Relaxed surfaces of Na14Cd3Sb4O20 (P-1)

Miller indices refer to the conventional cell with roughly a = 11.4 Å, b = 8.7 Å, c = 5.8 Å, alpha = 103.8°, beta = 102.8°, gamma = 107.9°. A slab's termination, or an adsorbate's site, needn't be the most stable one. Unless it was free, the lattice is the bulk crystal's, which may come from another functional.

A (100) slab (3 Cd, 14 Na, 20 O and 4 Sb atoms), relaxed in r2SCAN with the first 16 atoms held:
41
Lattice="5.8387 0 0 -2.0959 8.4153 0 0 0 24.2895" pbc="T T F"
O -0.983 5.609 10.241
O 3.601 1.101 10.261
Na 4.121 3.388 10.446
Na 0.271 7.597 10.496
O 0.269 0.091 11.225
Cd 1.243 2.127 11.493
Cd 3.114 6.335 11.493
O 2.216 4.164 11.761
Na 4.203 0.867 12.54
Na 0.119 5.074 12.49
O 4.723 3.154 12.725
O 1.373 7.061 12.745
Na -0.75 8.003 13.448
O 2.108 1.985 13.495
Sb 3.063 3.743 13.554
O 3.748 5.735 13.652
Na 4.985 3.137 7.319
Na 0.988 7.414 7.342
O -0.24 5.461 7.409
O 4.407 0.908 7.627
O 3.166 4.296 8.291
Na 2.414 1.831 8.404
Sb 4.127 5.957 8.508
O -1.125 7.915 8.475
Na 1.13 4.655 9.247
O 2.443 6.888 9.239
Sb 5.231 0.542 9.343
O 0.364 2.296 9.426
O 1.432 4.705 14.457
Na 0.098 2.395 14.575
Sb 2.078 6.741 14.619
O 5.1 0.051 14.681
O 3.862 3.343 15.376
O 0.388 7.322 15.402
Na 2.952 1.176 15.481
Na -0.814 5.404 15.47
O 2.902 6.138 16.365
Na -1.489 8.126 16.492
Cd 2.087 4.143 16.608
O 1.166 2.291 16.863
Na 4.924 2.708 17.272

A (100) slab (6 Cd, 28 Na, 40 O and 8 Sb atoms), relaxed in r2SCAN with the first 24 atoms held:
82
Lattice="8.6724 0 0 2.8221 11.3312 0 0 0 25.0963" pbc="T T F"
O 2.152 3.038 11.296
O 6.754 5.345 11.316
O 3.563 8.704 11.296
O 8.165 11.01 11.316
Na 8.847 4.288 11.501
Na 10.258 9.954 11.501
Na 3.778 1.341 11.551
Na 5.189 7.007 11.551
O 5.167 3.157 12.28
O 6.578 8.823 12.28
Cd 6.908 1.72 12.548
Cd 3.278 4.553 12.548
Cd 8.319 7.386 12.548
Cd 4.689 10.218 12.548
O 8.649 0.283 12.816
O 10.06 5.949 12.816
Na 1.366 2.099 13.545
Na 2.778 7.764 13.545
Na 6.381 4.818 13.595
Na 7.792 10.483 13.595
O 2.992 0.402 13.8
O 8.474 3.761 13.78
O 4.403 6.067 13.8
O 9.885 9.426 13.78
Cd 5.041 3.473 7.448
Na 0.558 0.464 7.662
O 3.22 4.428 7.667
Na 1.977 6.219 7.651
O 4.644 10.067 7.736
Na 3.295 0.326 8.386
O 1.627 2.201 8.63
Na 4.744 6.427 8.559
Na 9.749 9.167 8.64
Na 8.372 3.473 8.674
O 6.386 4.576 8.659
O 2.99 7.859 8.665
O 7.807 10.229 8.728
Sb 2.597 3.667 9.447
O 9.847 5.024 9.441
Sb 4.059 9.342 9.417
O 4.472 2.577 9.46
Na 7.609 6.454 9.522
O 11.229 10.694 9.476
Na 6.329 0.586 9.563
O 5.836 8.189 9.613
O 4.019 4.998 10.376
Sb 7.166 9.555 10.439
O 5.413 10.712 10.425
O 7.242 2.569 10.484
Sb 5.764 3.887 10.512
O 8.674 8.184 10.524
Na 0.774 1.096 10.6
Na 2.083 6.936 10.579
Na 4.472 2.17 14.517
Na 5.781 8.01 14.496
O 6.553 0.922 14.572
Sb 9.463 5.218 14.584
O 7.985 6.537 14.612
O 2.536 4.107 14.721
O 3.965 9.725 14.671
Sb 10.884 10.882 14.657
O 0.719 0.917 15.483
Na 8.899 8.52 15.534
Na 7.619 2.652 15.574
Sb 3.958 5.439 15.649
O 2.084 6.529 15.636
O 6.821 9.743 15.62
O 5.381 4.082 15.656
Sb 5.318 11.095 15.679
O 3.566 1.247 16.431
O 8.842 4.53 16.437
Na 6.856 5.633 16.422
O 10.243 10.208 16.368
Na 1.811 2.679 16.538
O 4.928 6.905 16.467
Na 8.301 11.27 16.456
Na 3.26 8.78 16.71
Na 4.578 2.887 17.446
O 3.336 4.677 17.429
Na 5.997 8.642 17.434
O 4.733 10.37 17.36
Cd 1.514 5.632 17.648

A (11-1) slab (9 Cd, 42 Na, 60 O and 12 Sb atoms), relaxed in r2SCAN with the first 41 atoms held:
123
Lattice="9.2101 0 0 -2.5251 11.3391 0 0 0 28.5771" pbc="T T F"
O 7.062 6.727 12.245
Na 0.255 6.687 12.607
O 2.298 2.273 12.722
Na 7.024 4.381 12.69
Na 6.948 9.059 12.693
O 0.241 0.237 12.831
O 7.416 2.141 12.811
Sb 2.454 9.014 12.847
Sb 0.2 2.261 12.929
O 0.124 4.25 12.855
O 2.529 7.025 12.921
O 2.413 11.038 12.945
Cd 0.064 11.307 12.888
Cd 4.669 11.307 12.888
O 4.448 9.134 12.965
Na 4.916 2.216 13.083
Na 4.84 6.894 13.086
O 0.355 9.002 13.054
Na 2.399 4.588 13.169
O 4.802 4.548 13.531
Na 7.43 6.476 14.278
O 0.336 2.252 14.871
O 2.219 9.004 14.944
O -1.862 8.824 15.002
O 0.228 6.956 15.127
O 0.108 10.97 15.127
Sb 0.092 8.968 15.152
Na -2.219 11.253 15.25
Na 4.959 0.004 15.325
Na 2.592 2.187 15.285
Na 0.123 4.508 15.307
Cd 2.513 6.765 15.305
Na 4.903 9.022 15.304
Na 7.246 2.277 15.361
O 4.918 2.56 15.484
Sb 4.934 4.562 15.458
O 4.798 6.574 15.484
O 6.888 4.706 15.608
O 2.807 4.526 15.666
O 4.69 11.278 15.74
Na 6.806 7.054 16.332
Na 4.674 2.172 7.192
Na 7.016 4.658 7.195
O 4.779 4.441 7.284
O 0.111 5.001 7.759
Na 2.584 4.482 7.917
Na 4.587 6.586 7.853
O 0.016 8.772 7.956
O 4.615 9.389 8.03
O 7.036 1.944 8.102
Na 0.17 2.302 8.057
Cd 6.888 9.136 8.133
O 2.594 11.239 8.093
O 6.553 11.309 8.058
O 2.082 6.952 8.247
Na 2.566 0.023 8.268
Sb 0.128 6.835 8.27
O 7.259 6.858 8.261
Cd 2.385 9.094 8.298
Sb 7.106 0.03 8.384
O 2.41 2.252 8.615
Na 5.468 3.617 9.134
O 4.962 6.662 10.207
O -0.098 6.766 10.219
O 7.105 4.734 10.293
Sb 6.884 6.722 10.342
O 6.995 8.723 10.346
O 4.625 11.303 10.304
Na 7.152 2.242 10.543
Cd 0.139 4.477 10.516
Na 2.624 6.684 10.521
Na 4.65 8.975 10.522
Na -2.275 11.291 10.494
Na 4.848 0.091 10.589
O 2.538 0.286 10.634
Sb 2.559 2.306 10.555
O 2.364 4.304 10.613
Na 0.051 9.157 10.592
O 0.413 2.26 10.822
O 4.497 2.422 10.804
O 2.314 9.015 10.884
Na 4.532 4.68 11.289
O 0.237 9 17.102
Na 2.571 8.895 17.375
Na 2.555 0.025 17.509
Na 0.244 6.65 17.474
O 0.6 4.409 17.616
O 4.687 4.54 17.562
Cd 4.953 2.261 17.742
O 2.689 2.494 17.723
O 2.515 6.53 17.697
Sb 4.842 11.275 17.666
O 0.114 0.028 17.801
O 7.196 1.916 17.831
Sb 2.57 4.52 17.777
Na -2.008 9.169 17.843
O 4.848 9.278 17.761
Na 7.349 4.461 17.926
O 2.624 11.203 17.861
Na 4.773 6.825 17.992
Cd 0.356 2.26 18.189
O 7.339 6.894 18.306
Na 0.344 8.789 19.265
O 2.718 4.561 19.714
Sb 2.418 11.157 19.831
O 4.505 11.191 19.765
O 0.489 10.985 19.974
Cd 4.919 9.005 20.112
O 4.977 1.701 20.211
Na 2.64 2.224 20.207
Na 2.445 6.784 20.179
Sb 7.262 6.807 20.203
Na -1.977 11.291 20.194
O 0.37 2.171 20.331
Na 4.934 4.565 20.267
O 7.223 4.87 20.349
O 2.598 9.271 20.322
Na 7.327 2.23 20.353
Na 0.358 4.461 20.426
O 5.264 6.873 20.391
O 7.193 8.843 20.446
O -0.04 6.971 20.674
Na -0.034 9.101 21.658

A (010) slab (6 Cd, 28 Na, 40 O and 8 Sb atoms), relaxed in r2SCAN with the first 34 atoms held:
82
Lattice="5.8387 0 0 2.4854 11.1224 0 0 0 29.736" pbc="T T F"
O 4.803 10.517 11.651
Na 5.054 3.003 11.864
Na 6.11 8.575 12.081
O 7.211 6.292 12.448
O 5.842 0.785 12.557
Sb 2.131 4.483 12.851
Sb 3.166 10.067 12.904
O 2.874 2.626 13.102
O 4.012 8.249 13.201
Na 5.089 6.003 13.586
Na 3.713 0.406 13.741
O 6.315 3.969 13.704
O 7.344 9.526 13.766
Na 1.029 1.752 14.4
Na 2.107 7.331 14.421
Na 4.578 3.105 14.46
O 3.105 5.074 14.452
O 4.12 10.685 14.551
Cd 4.986 8.781 15.185
O 5.851 6.876 15.819
O 4.381 1.364 15.919
Na 2.908 3.333 15.91
Na 7.864 10.23 15.949
Na 6.456 4.687 15.97
Na 3.772 6.032 16.63
O 2.627 8.035 16.605
O 1.171 2.47 16.667
Na 2.397 0.436 16.784
O 5.959 9.312 17.17
O 4.612 3.813 17.269
Sb 5.354 1.955 17.52
Sb 6.805 7.494 17.466
O 1.643 5.653 17.813
O 0.274 0.147 17.923
Cd 6.57 5.301 7.668
Na 7.73 10.801 7.796
O 1.95 3.556 8.122
Na 3.896 7.023 8.217
O 3.155 9.119 8.229
Na 2.596 1.397 8.296
O 4.677 4.858 8.788
O 5.823 10.43 8.886
Na 5.849 2.772 9.129
Na 7.017 8.396 9.165
O 2.113 6.064 9.333
O 0.829 0.565 9.455
Sb 2.99 4.259 9.658
Sb 4.15 9.848 9.716
O 3.738 2.457 10.008
O 4.911 8.023 10.145
Na 4.595 0.215 10.638
Na 5.897 5.803 10.597
O 1.388 3.804 10.943
O 2.509 9.379 11.025
Cd 1.878 1.582 11.343
Cd 3.124 7.189 11.334
O 3.72 4.951 11.501
Na 3.829 8.973 18.295
Na 2.451 3.407 18.518
O 5.152 7.031 18.71
O 3.772 1.499 18.757
Cd 5.606 4.834 19.099
Cd 6.828 10.404 19.081
O 7.45 8.181 19.307
O 6.116 2.627 19.375
Na 2.859 6.181 19.773
Na 1.542 0.649 19.915
O 5.031 9.519 20.198
O 3.766 3.976 20.316
Sb 4.537 2.135 20.713
Sb 5.795 7.723 20.656
O 5.31 0.295 20.859
O 6.633 5.902 20.918
Na 2.932 9.253 21.243
O 2.892 1.536 21.493
Na 1.669 3.38 21.454
O 4.123 7.148 21.487
Na 4.876 5.025 22.073
O 6.794 8.475 22.126
O 5.486 2.891 22.201
Na 6.05 10.614 22.174
Na 2.211 6.772 22.564

A (1-10) slab (6 Cd, 28 Na, 40 O and 8 Sb atoms), relaxed in r2SCAN with the first 37 atoms held:
82
Lattice="5.8387 0 0 -1.2574 11.0865 0 0 0 30.2441" pbc="T T F"
O 1.617 8.967 11.765
Na 0.119 1.934 12.123
Na -0.228 7.433 12.078
O 3.748 0.609 12.3
Na 1.139 4.823 12.855
O 3.124 6.092 12.889
Sb 0.874 10.467 12.889
Na 3.321 8.356 13.07
O -0.781 9.502 13.136
O 4.856 3.819 13.463
Cd 3.114 2.385 13.667
O 1.373 0.952 13.87
O -0.086 6.355 14.197
Na 1.65 7.502 14.263
Sb 4.097 5.39 14.445
O 1.847 9.765 14.445
Na 3.832 11.034 14.479
O 2.48 4.162 15.034
Na 0.271 2.836 15.21
Na -0.64 8.424 15.256
O 3.354 6.891 15.569
O 4.012 1.819 15.78
Na 2.107 0.309 16.006
Na 1.174 5.754 16.186
O 4.803 4.523 16.266
Na 2.515 8.921 16.669
O 4.594 10.09 16.683
Sb 3.166 3.323 16.843
O 1.506 2.333 17.078
O 0.386 7.82 17.247
Cd 4.986 0.806 17.567
Cd 4.357 6.35 17.567
O 2.489 4.879 17.887
O 1.369 10.366 18.056
Sb -0.291 9.376 18.291
O 4.12 2.609 18.451
Na 0.36 3.779 18.465
Na 2.554 0.429 7.466
Na 2.041 5.958 7.497
O -0.416 10.302 7.865
O 0.155 4.91 8.065
Na 3.598 9.228 8.34
Na 4.084 3.578 8.354
O 1.033 7.485 8.668
O 2.218 2.18 8.857
Na 0.109 0.898 9.05
O 3.569 5.63 9.074
Sb -0.494 6.41 9.218
O 2.538 11.01 9.434
Cd 0.623 9.497 9.577
Cd 1.007 3.749 9.778
O 4.536 7.994 10.089
O 4.757 2.474 10.248
Sb 3.081 1.429 10.494
Na 2.415 6.987 10.594
O 0.263 5.602 10.819
O 1.447 0.262 11.066
Na 3.807 10.06 11.154
Na 4.031 4.471 11.381
O 2.226 2.946 11.529
O 3.904 8.176 18.863
Na 2.092 1.255 18.995
Na 1.611 6.82 19.035
O -1.126 10.911 19.351
O -0.501 5.804 19.563
Na 3.424 4.328 19.887
Na 2.546 9.858 19.935
O 0.346 8.609 20.154
O 1.184 2.937 20.498
Na 5.043 1.69 20.599
Sb 4.564 7.261 20.7
O 2.907 6.247 20.998
O 3.073 0.678 21.09
Na 0.976 5.058 21.314
Cd -0.607 10.284 21.501
O 3.731 8.793 21.629
Sb 2.048 2.018 21.929
Na 1.675 7.878 22.081
O -0.268 6.654 22.243
O 0.623 1.016 22.666
O 3.04 3.369 22.728
Na 3.898 5.361 23.009
